Relaxed structures from a DFT study of W on Hf's site next to a vacancy of Hf in HfO2 (P21/c)

They can include metastable forms, forms that only their symmetry keeps from distorting, and reference structures, such as a clean host or a free molecule. Many lattices were held, and may come from another functional. Learned potentials proposed many of the starting structures, and made any amorphous part.

A supercell with the defect (94 Hf, 192 O and 1 W atoms, charge -2), relaxed in r2SCAN:
287
Lattice="11.9564 0 -10.4611 -14.476 -5.1816 -5.2033 -8.4978 10.3633 -10.4339" pbc="T T T"
Hf -10.127 5.413 -24.551
O -6.586 6.522 -23.602
O -11.2 3.829 -23.379
O -4.27 6.045 -22.68
O -9.404 6.064 -22.682
Hf -12.772 4.962 -22.394
Hf -7.692 4.989 -22.404
Hf -5.446 7.563 -21.967
O -8.837 3.449 -21.692
O -7.014 1.249 -20.989
O -6.997 6.432 -20.993
O -1.901 6.437 -20.997
O -11.63 3.907 -20.762
O -6.528 3.924 -20.766
O -1.409 9.113 -20.776
O -9.816 1.717 -20.064
O -4.708 1.731 -20.063
O -9.773 6.86 -20.076
O -4.697 6.908 -20.067
O 0.409 6.906 -20.078
Hf -13.202 2.806 -19.783
Hf -8.101 2.809 -19.796
Hf -2.977 2.804 -19.797
Hf -2.978 7.994 -19.795
Hf 2.139 7.989 -19.804
Hf -5.881 0.216 -19.352
Hf -10.991 5.421 -19.371
Hf -5.878 5.403 -19.362
Hf -0.767 5.397 -19.36
Hf -16.109 5.403 -19.348
O -14.38 4.314 -19.076
O -9.264 4.307 -19.072
O -4.155 4.312 -19.08
O 0.96 9.491 -19.108
O -7.455 1.343 -18.366
O -2.329 1.328 -18.395
O -12.548 6.525 -18.382
O -7.44 6.51 -18.378
O -2.338 6.509 -18.384
O 2.779 6.508 -18.392
O -12.067 3.841 -18.153
O -6.946 3.842 -18.157
O -1.846 3.839 -18.16
O -1.845 9.019 -18.168
O -6.954 -1.328 -18.131
O -17.189 3.847 -18.143
O -0.018 0.856 -17.479
O -5.133 6.041 -17.457
O -0.025 6.036 -17.464
O 5.094 6.04 -17.471
O -10.239 0.864 -17.444
O -5.144 0.864 -17.443
O -15.372 6.033 -17.433
O -10.248 6.044 -17.446
Hf -8.515 -0.21 -17.154
Hf -3.403 -0.218 -17.198
Hf -18.752 4.971 -17.167
Hf -13.629 4.98 -17.192
Hf -8.533 4.969 -17.186
Hf -3.418 4.954 -17.182
Hf 1.704 4.962 -17.193
Hf -6.319 2.387 -16.762
Hf -11.438 7.567 -16.76
Hf 3.912 7.551 -16.757
Hf -1.19 2.35 -16.742
Hf -11.431 2.37 -16.745
Hf -6.307 7.562 -16.75
Hf -1.196 7.555 -16.749
O -4.559 -1.75 -16.496
O -9.685 3.433 -16.475
O -4.595 3.437 -16.453
O -14.805 3.46 -16.461
O 0.529 3.45 -16.488
O -4.578 8.639 -16.476
O 0.541 8.605 -16.485
O -2.773 -3.907 -15.76
O -13 1.253 -15.761
O -2.791 1.259 -15.791
O 2.352 1.253 -15.788
O -12.997 6.441 -15.762
O -7.877 6.434 -15.767
O -2.769 6.429 -15.771
O 2.348 6.426 -15.778
O -7.816 1.24 -15.718
O -2.268 -1.239 -15.623
O 2.838 3.921 -15.559
O -2.266 9.099 -15.556
O -7.391 -1.187 -15.493
O -17.614 3.932 -15.53
O -12.494 3.928 -15.544
O -7.381 3.916 -15.545
O -2.266 3.925 -15.545
O -7.387 9.104 -15.545
O -0.454 -3.453 -14.869
O -0.449 1.713 -14.872
O 4.66 1.729 -14.859
O -0.457 6.912 -14.85
O -5.57 -3.431 -14.817
O -15.797 1.732 -14.833
O -10.687 1.719 -14.848
O -5.596 1.68 -14.788
O -15.8 6.911 -14.825
O -10.687 6.913 -14.84
O -5.564 6.904 -14.847
Hf -8.941 -2.357 -14.558
Hf -3.788 -2.389 -14.566
Hf 1.261 -2.362 -14.58
Hf -19.183 2.813 -14.552
Hf -14.072 2.811 -14.569
Hf -8.964 2.798 -14.572
Hf 1.253 2.793 -14.585
Hf 6.383 2.808 -14.578
Hf -8.964 7.99 -14.575
Hf -3.843 7.993 -14.578
Hf -3.777 2.83 -14.538
O -5.189 -0.855 -14.099
Hf -11.864 0.209 -14.126
Hf -1.689 0.195 -14.088
Hf 3.483 0.216 -14.147
Hf -16.976 5.402 -14.115
Hf -11.858 5.404 -14.135
Hf -6.738 5.397 -14.134
Hf -1.629 5.407 -14.126
Hf 3.485 5.387 -14.14
W -6.578 0.241 -14.029
O 0.126 -0.846 -13.88
O -10.134 4.319 -13.86
O -5.033 4.295 -13.853
O 0.096 4.32 -13.87
O 5.217 4.319 -13.862
O -5.019 9.501 -13.865
O -10.15 -0.884 -13.839
O -20.361 4.325 -13.841
O -15.245 4.321 -13.848
O -3.247 -3.893 -13.167
O -13.428 1.338 -13.152
O -8.348 1.319 -13.202
O 1.93 1.339 -13.173
O 7.034 1.342 -13.164
O -3.083 1.456 -13.223
O -8.316 6.515 -13.16
O -3.208 6.53 -13.158
O 1.924 6.512 -13.168
O -2.605 -1.44 -13.113
O -13.426 6.518 -13.147
O -7.774 -1.275 -12.973
O 2.431 -1.337 -12.95
O -12.935 -1.329 -12.928
O -12.933 3.848 -12.929
O -7.831 3.841 -12.937
O 2.408 3.846 -12.945
O -18.053 3.851 -12.918
O -2.706 3.907 -12.927
O -7.82 9.027 -12.933
O -6.141 0.806 -12.361
O -6.037 -4.398 -12.216
O -0.861 0.849 -12.238
O -16.232 0.866 -12.216
O -11.114 0.869 -12.231
O 4.236 0.867 -12.249
O 9.335 0.859 -12.237
O -11.119 6.045 -12.23
O -6.011 6.041 -12.231
O -0.881 6.062 -12.244
Hf -14.51 -0.222 -11.955
Hf -9.385 -0.216 -11.97
Hf 0.835 -0.223 -11.974
Hf 5.956 -0.207 -11.969
Hf 0.824 4.945 -11.964
Hf -14.505 4.965 -11.95
Hf -9.396 4.972 -11.961
Hf -4.274 4.964 -11.95
Hf -7.096 -2.777 -11.501
Hf -2.14 -2.703 -11.546
Hf -2.11 2.302 -11.523
Hf -17.41 2.378 -11.506
Hf -12.29 2.374 -11.52
Hf -7.196 2.393 -11.518
Hf 3.062 2.373 -11.531
Hf 8.187 2.383 -11.52
Hf -12.29 7.559 -11.511
Hf -7.175 7.56 -11.521
Hf -2.06 7.566 -11.529
O -5.424 -1.857 -11.269
O -0.322 -1.741 -11.268
O 4.785 -1.728 -11.264
O -5.451 3.417 -11.282
O -0.35 3.455 -11.255
O 4.797 3.454 -11.26
O -10.565 -1.723 -11.247
O -15.677 3.453 -11.233
O -10.565 3.458 -11.247
O -10.559 8.629 -11.249
O -5.45 8.638 -11.25
O -3.625 -3.961 -10.558
O -8.756 1.264 -10.56
O 1.51 1.253 -10.562
O 6.606 1.274 -10.562
O -3.637 6.462 -10.55
O -8.769 -3.937 -10.526
O -13.858 1.257 -10.542
O -8.742 6.437 -10.547
O -3.547 1.358 -10.405
O -13.366 -1.254 -10.328
O 1.986 -1.261 -10.338
O -8.258 -1.248 -10.338
O -13.367 3.926 -10.314
O -8.253 3.925 -10.331
O 1.985 3.926 -10.342
O -3.152 3.971 -10.337
O -8.256 9.118 -10.325
O -2.983 -1.379 -10.189
O -6.445 1.724 -9.652
O -6.458 -3.464 -9.59
O -11.551 -3.45 -9.616
O -11.549 1.733 -9.621
O -1.226 1.655 -9.649
O 3.809 1.728 -9.638
O -6.437 6.92 -9.62
Hf -4.708 -2.313 -9.455
Hf -9.811 -2.384 -9.358
Hf 0.384 -2.377 -9.37
Hf -4.673 2.748 -9.373
Hf 0.395 2.795 -9.377
Hf -14.935 -2.376 -9.346
Hf -9.825 2.805 -9.346
Hf -2.521 0.199 -8.955
Hf -12.715 0.21 -8.914
Hf -7.595 0.212 -8.919
Hf 2.625 0.216 -8.926
Hf 7.738 0.223 -8.918
Hf -7.589 5.392 -8.906
Hf -2.499 5.397 -8.92
O 4.354 -0.857 -8.657
O -16.113 -0.857 -8.634
O -10.991 -0.864 -8.641
O -5.893 -0.855 -8.626
O -0.741 -0.864 -8.633
O -10.996 4.318 -8.635
O -5.875 4.323 -8.647
O -0.775 4.316 -8.643
O 6.164 1.355 -7.958
O -9.185 -3.847 -7.922
O -9.182 1.334 -7.941
O -4.095 1.331 -7.884
O 1.069 1.338 -7.94
O -4.066 6.519 -7.937
O -13.789 -1.339 -7.736
O -8.682 -1.341 -7.718
O -3.584 -1.305 -7.673
O 1.563 -1.338 -7.719
O -8.683 3.844 -7.715
O -3.559 3.837 -7.717
O -11.983 -4.322 -7.009
O -6.877 0.867 -7.015
O -1.747 0.873 -7.023
O 3.371 0.866 -7.024
Hf -0.034 -0.216 -6.763
Hf 5.102 -0.197 -6.751
Hf -5.138 4.951 -6.752
Hf -10.248 -0.221 -6.742
Hf -5.141 -0.218 -6.734
Hf -13.15 -2.796 -6.298
Hf -8.039 -2.811 -6.297
Hf -8.039 2.372 -6.298
Hf -2.93 2.357 -6.305
Hf 2.19 2.374 -6.318
O -11.419 -1.734 -6.033
O -6.323 -1.729 -6.012
O -1.201 -1.731 -6.032
O -6.314 3.453 -6.02
O -1.203 3.452 -6.031
O -9.608 -3.927 -5.317
O -4.498 1.252 -5.3
O 0.618 1.258 -5.33
O -9.116 -1.255 -5.103
O -4.007 -1.259 -5.086
O -4.007 3.923 -5.094
O -2.184 1.725 -4.397
Hf -5.578 -2.371 -4.124
Hf -3.363 0.217 -3.685
Hf 1.754 0.218 -3.703
O -6.74 -0.855 -3.409
O -1.631 -0.858 -3.415
O 0.181 1.334 -2.714
O -4.434 -1.332 -2.485
Hf -0.889 -0.215 -1.518

A supercell with the defect (95 Hf, 192 O and 1 W atoms, charge +2), relaxed in r2SCAN:
288
Lattice="11.9564 0 -10.4611 -14.476 -5.1816 -5.2033 -8.4978 10.3633 -10.4339" pbc="T T T"
Hf -10.126 5.365 -24.557
O -6.597 6.522 -23.61
O -11.191 3.851 -23.381
O -4.281 6.04 -22.684
O -9.367 6.069 -22.709
Hf -12.78 4.961 -22.399
Hf -7.655 4.963 -22.394
Hf -5.439 7.559 -21.96
O -8.835 3.461 -21.692
O -7.009 1.252 -20.987
O -7.013 6.436 -20.994
O -1.905 6.434 -20.998
O -11.637 3.926 -20.768
O -6.52 3.923 -20.772
O -1.41 9.105 -20.779
O -9.815 1.729 -20.065
O -4.698 1.719 -20.068
O -9.813 6.902 -20.078
O -4.705 6.911 -20.069
O 0.408 6.903 -20.084
Hf -13.206 2.805 -19.785
Hf -8.09 2.805 -19.79
Hf -2.977 2.802 -19.798
Hf -2.978 7.987 -19.794
Hf 2.125 7.979 -19.806
Hf -5.87 0.213 -19.356
Hf -16.098 5.4 -19.351
Hf -10.989 5.395 -19.355
Hf -5.875 5.394 -19.357
Hf -0.764 5.393 -19.364
O -14.382 4.32 -19.073
O -9.264 4.318 -19.08
O -4.148 4.317 -19.087
O 0.96 9.49 -19.09
O -7.43 1.33 -18.381
O -2.318 1.294 -18.383
O -12.561 6.515 -18.379
O -7.446 6.514 -18.381
O -2.333 6.512 -18.384
O 2.779 6.517 -18.392
O -6.941 -1.336 -18.158
O -12.07 3.847 -18.154
O -6.953 3.844 -18.16
O -1.843 3.826 -18.166
O -1.84 9.028 -18.162
O -17.191 3.851 -18.135
O -0.022 0.843 -17.459
O -10.248 0.861 -17.452
O -5.124 0.856 -17.452
O -10.251 6.045 -17.455
O -5.133 6.043 -17.458
O -0.024 6.04 -17.465
O 5.093 6.045 -17.473
O -15.373 6.045 -17.446
Hf -8.525 -0.216 -17.181
Hf -3.422 -0.212 -17.169
Hf -13.635 4.964 -17.176
Hf -8.526 4.964 -17.184
Hf -3.41 4.962 -17.188
Hf 1.702 4.964 -17.195
Hf -18.704 4.947 -17.149
Hf -6.306 7.551 -16.754
Hf 3.918 7.553 -16.754
Hf -11.422 2.374 -16.74
Hf -6.31 2.378 -16.743
Hf -1.196 2.373 -16.743
Hf -11.426 7.554 -16.745
Hf -1.196 7.553 -16.749
O -4.583 -1.713 -16.45
O -4.579 3.445 -16.474
O 0.529 3.443 -16.486
O -14.812 3.455 -16.463
O -9.696 3.452 -16.468
O 0.528 8.636 -16.481
O -4.596 8.653 -16.456
O -2.667 -3.859 -15.879
O -2.761 1.222 -15.759
O -12.995 1.256 -15.761
O -7.879 1.255 -15.767
O 2.354 1.256 -15.787
O -12.999 6.441 -15.763
O -7.879 6.441 -15.768
O -2.773 6.438 -15.77
O 2.347 6.436 -15.781
O -2.213 -1.324 -15.571
O -2.271 3.914 -15.555
O 2.84 3.926 -15.563
O -7.385 9.111 -15.553
O -7.382 -1.259 -15.546
O -17.613 3.934 -15.542
O -12.502 3.928 -15.542
O -7.383 3.926 -15.549
O -2.28 9.107 -15.547
O -5.539 -3.48 -14.863
O -0.505 -3.416 -14.941
O -0.45 1.719 -14.855
O 4.66 1.728 -14.859
O -0.457 6.911 -14.853
O -15.799 1.73 -14.835
O -10.685 1.73 -14.839
O -5.565 1.722 -14.848
O -15.819 6.92 -14.837
O -10.686 6.914 -14.84
O -5.573 6.917 -14.846
Hf -8.96 -2.374 -14.567
Hf -3.861 -2.355 -14.562
Hf 1.284 -2.383 -14.551
Hf -19.179 2.804 -14.554
Hf -14.068 2.805 -14.566
Hf -8.96 2.809 -14.57
Hf -3.849 2.807 -14.569
Hf 1.271 2.811 -14.582
Hf 6.385 2.811 -14.586
Hf -8.96 7.974 -14.58
Hf -3.852 7.991 -14.573
Hf -11.855 0.217 -14.126
Hf -6.751 0.22 -14.133
Hf -1.618 0.214 -14.131
Hf 3.482 0.223 -14.148
Hf -16.962 5.395 -14.113
Hf -11.858 5.397 -14.128
Hf -6.743 5.397 -14.135
Hf -1.628 5.396 -14.143
Hf 3.485 5.398 -14.147
O -10.131 -0.864 -13.852
O -5.019 -0.866 -13.857
O 0.097 -0.883 -13.88
O -10.13 4.323 -13.856
O -5.018 4.321 -13.862
O 0.098 4.318 -13.873
O 5.215 4.321 -13.876
O -20.355 4.335 -13.845
O -15.246 4.319 -13.849
O -5.041 9.519 -13.813
O -3.19 -3.856 -13.208
O -8.314 1.336 -13.155
O -3.195 1.334 -13.159
O 1.913 1.33 -13.174
O 7.032 1.334 -13.174
O -8.311 6.526 -13.155
O -3.196 6.522 -13.163
O 1.916 6.516 -13.169
O -13.428 1.337 -13.149
O -13.433 6.518 -13.149
O 2.409 -1.341 -12.956
O -12.936 -1.334 -12.911
O -7.82 -1.334 -12.935
O -2.709 -1.333 -12.949
O -18.051 3.849 -12.925
O -12.935 3.849 -12.931
O -2.707 3.849 -12.943
O 2.41 3.844 -12.949
O -7.818 3.852 -12.936
O -7.811 9.047 -12.938
O -0.882 0.86 -12.251
O 4.22 0.861 -12.256
O 9.362 0.887 -12.272
O -5.994 -4.312 -12.242
O -16.229 0.86 -12.22
O -11.117 0.863 -12.226
O -6.001 0.864 -12.237
O -11.118 6.045 -12.23
O -0.886 6.037 -12.244
O -5.994 6.063 -12.236
Hf -9.391 -0.214 -11.957
Hf -4.277 -0.208 -11.956
Hf 0.844 -0.213 -11.966
Hf 5.946 -0.216 -11.977
Hf -9.392 4.968 -11.959
Hf -4.274 4.967 -11.964
Hf 0.842 4.963 -11.97
Hf -14.504 -0.21 -11.948
Hf -14.504 4.963 -11.947
Hf -7.172 -2.803 -11.525
Hf -2.057 -2.801 -11.533
Hf -17.4 2.373 -11.506
Hf -12.289 2.38 -11.526
Hf -7.173 2.377 -11.525
Hf -2.058 2.378 -11.529
Hf 3.053 2.378 -11.533
Hf 8.162 2.376 -11.54
Hf -12.301 7.549 -11.518
Hf -2.047 7.543 -11.53
Hf -7.172 7.556 -11.524
O -0.337 -1.721 -11.258
O 4.779 -1.729 -11.263
O -5.449 3.457 -11.253
O -0.333 3.451 -11.258
O 4.782 3.45 -11.265
O -10.573 -1.723 -11.232
O -5.449 -1.724 -11.249
O -15.675 3.45 -11.232
O -10.562 3.453 -11.241
O -10.572 8.633 -11.249
O -5.477 8.696 -11.234
O -3.626 -3.923 -10.568
O 1.482 1.254 -10.557
O 6.606 1.256 -10.564
O -3.638 6.45 -10.551
O -8.744 -3.923 -10.543
O -13.849 1.259 -10.539
O -8.743 1.258 -10.54
O -3.631 1.259 -10.548
O -8.738 6.449 -10.547
O -13.376 -1.257 -10.273
O -8.255 -1.257 -10.324
O -3.135 -1.255 -10.334
O 1.976 -1.256 -10.341
O -13.364 3.922 -10.316
O -8.251 3.933 -10.325
O -3.137 3.931 -10.333
O 1.975 3.924 -10.332
O -8.281 9.141 -10.327
O -11.549 -3.473 -9.606
O -6.434 -3.453 -9.626
O -11.538 1.719 -9.618
O -6.434 1.73 -9.625
O -1.319 1.726 -9.634
O 3.794 1.727 -9.639
O -6.432 6.923 -9.627
Hf -14.954 -2.387 -9.364
Hf -9.818 -2.382 -9.352
Hf -4.705 -2.376 -9.356
Hf 0.406 -2.378 -9.361
Hf -4.709 2.81 -9.355
Hf 0.403 2.807 -9.356
Hf -9.812 2.815 -9.35
Hf -12.692 0.239 -8.917
Hf -7.598 0.214 -8.917
Hf -2.496 0.217 -8.919
Hf 2.621 0.217 -8.923
Hf 7.732 0.21 -8.93
Hf -7.602 5.4 -8.91
Hf -2.492 5.396 -8.916
O -16.051 -0.86 -8.607
O -11.003 -0.882 -8.616
O -5.883 -0.867 -8.637
O -0.773 -0.869 -8.646
O 4.345 -0.864 -8.648
O -10.994 4.315 -8.633
O -5.879 4.324 -8.64
O -0.767 4.321 -8.643
O 6.167 1.334 -7.953
O -9.195 -3.853 -7.925
O -9.197 1.315 -7.924
O -4.068 1.336 -7.938
O 1.049 1.335 -7.941
O -4.064 6.52 -7.938
O -8.688 -1.34 -7.711
O -3.573 -1.335 -7.719
O 1.543 -1.337 -7.728
O -8.68 3.837 -7.717
O -3.57 3.847 -7.719
O -13.735 -1.456 -7.588
O -6.869 0.866 -7.018
O -1.754 0.865 -7.022
O 3.362 0.872 -7.025
O -12.03 -4.201 -6.947
Hf -10.241 -0.185 -6.76
Hf -0.036 -0.221 -6.762
Hf 5.087 -0.214 -6.754
Hf -5.143 -0.215 -6.743
Hf -5.138 4.968 -6.739
W -13.141 -2.832 -6.303
Hf -8.037 -2.81 -6.305
Hf -8.031 2.38 -6.295
Hf -2.935 2.373 -6.316
Hf 2.189 2.374 -6.31
O -11.581 -1.774 -6.056
O -6.333 -1.716 -6.021
O -1.199 -1.731 -6.033
O -6.305 3.453 -6.023
O -1.2 3.45 -6.032
O -9.644 -3.916 -5.324
O 0.609 1.248 -5.325
O -4.493 1.256 -5.325
O -9.217 -1.262 -5.125
O -4.01 -1.256 -5.107
O -3.989 3.923 -5.1
O -2.177 1.717 -4.415
Hf -5.577 -2.375 -4.129
Hf -3.371 0.216 -3.699
Hf 1.74 0.191 -3.743
O -6.76 -0.869 -3.417
O -1.622 -0.853 -3.426
O 0.243 1.363 -2.684
O -4.436 -1.33 -2.499
Hf -0.918 -0.244 -1.545
